Relaxed structures: Pm-3m CoGa(110) on P42/nmc Nb4O5(100)

3 cells of CoGa(110) on 1 of Nb4O5(100), with [1-11] along [001]; the film is strained by −2.3% and −4.3% in the plane and +2.6% along its normal. The learned potential PET-MAD placed the film on the substrate, for up to three pairs of terminations. DFT then relaxed up to 6 Å on each side of the interface, with the rest of the substrate held and the rest of the film rigid, and the same atoms of each slab alone.

The interface (18 Co, 18 Ga, 16 Nb and 20 O atoms), relaxed in r2SCAN+rVV10:
72
Lattice="4.8001 0 0 0 6.6448 0 0 0 38.4" pbc="T T F"
O 4.723 1.556 6.898
O 4.726 5.09 6.893
Nb 3.835 3.324 7.224
O 2.402 1.931 7.366
O 2.403 4.71 7.371
Nb 3.421 0 7.496
Nb 1.032 1.339 8.715
Nb 1.031 5.304 8.714
O 0.034 3.32 8.841
Nb 3.414 0.003 10.109
O 2.407 1.884 10.192
O 2.407 4.763 10.193
O 0.012 1.435 10.652
O 0.011 5.211 10.65
Nb 3.792 3.323 10.788
O 2.4 0 12.086
Nb 1.415 1.964 12.086
Nb 1.415 4.681 12.086
Nb 3.816 3.322 13.444
O 0 1.418 13.504
O 0 5.227 13.504
O 2.4 1.911 13.994
O 2.405 4.743 13.98
Nb 3.383 0.005 14.052
Nb 0.998 1.369 15.42
Nb 1.006 5.26 15.404
O 0.004 3.316 15.455
O 2.415 1.931 16.839
O 2.431 4.681 16.757
Nb 3.385 6.635 16.773
O 0 1.423 17.324
O 4.791 5.205 17.303
Nb 3.819 3.319 17.392
O 2.073 6.599 18.359
Nb 1.404 1.8 18.868
Nb 1.237 4.859 18.887
Co 3.401 3.384 19.644
Ga 4.133 1.176 20.777
Co 0.411 5.588 21.023
Ga 1.01 3.308 21.139
Ga 2.833 5.464 21.056
Co 1.769 1.069 21.178
Ga 2.75 2.259 23.025
Ga 4.269 4.421 23.064
Co 3.488 0.013 23.151
Co 0.332 2.216 23.221
Co 1.865 4.447 23.215
Ga 1.074 6.644 23.187
Co 1.906 1.121 25.235
Ga 4.293 1.116 25.199
Ga 1.095 3.331 25.206
Co 3.492 3.333 25.2
Co 0.281 5.545 25.237
Ga 2.693 5.553 25.199
Co 3.493 0.011 27.247
Co 0.293 2.226 27.247
Co 1.893 4.441 27.247
Ga 1.094 0.011 27.276
Ga 2.694 2.226 27.276
Ga 4.294 4.441 27.276
Co 1.893 1.118 29.276
Ga 4.293 1.119 29.309
Ga 1.093 3.334 29.309
Co 3.493 3.333 29.276
Co 0.293 5.548 29.276
Ga 2.693 5.549 29.309
Co 3.496 0.012 31.232
Co 0.295 2.227 31.232
Co 1.896 4.442 31.232
Ga 1.095 0.013 31.592
Ga 2.695 2.228 31.592
Ga 4.295 4.443 31.592

The strained slab of Pm-3m CoGa(110) alone (18 Co and 18 Ga atoms), relaxed in r2SCAN+rVV10:
36
Lattice="4.8001 0 0 0 6.6448 0 0 0 24" pbc="T T F"
Ga 4.416 1.152 6.614
Ga 1.215 3.367 6.616
Ga 2.816 5.582 6.617
Co 2.016 1.153 6.985
Co 3.615 3.366 6.985
Co 0.416 5.582 6.985
Ga 1.214 0.045 8.913
Co 3.615 0.045 8.947
Co 0.414 2.26 8.948
Ga 2.814 2.26 8.913
Co 2.014 4.475 8.947
Ga 4.414 4.475 8.913
Co 2.014 1.153 10.986
Ga 4.414 1.153 10.954
Ga 1.214 3.368 10.954
Co 3.614 3.368 10.986
Co 0.414 5.582 10.986
Ga 2.814 5.582 10.954
Ga 1.214 0.045 13.034
Co 3.614 0.045 13.005
Co 0.413 2.26 13.005
Ga 2.814 2.26 13.034
Co 2.014 4.475 13.005
Ga 4.414 4.475 13.034
Co 2.013 1.152 15.034
Co 3.613 3.367 15.034
Co 0.413 5.582 15.034
Ga 4.414 1.153 15.067
Ga 1.214 3.368 15.067
Ga 2.814 5.583 15.067
Co 3.616 0.046 16.99
Co 0.416 2.261 16.99
Co 2.016 4.476 16.99
Ga 1.215 0.047 17.35
Ga 2.815 2.262 17.35
Ga 4.415 4.477 17.35
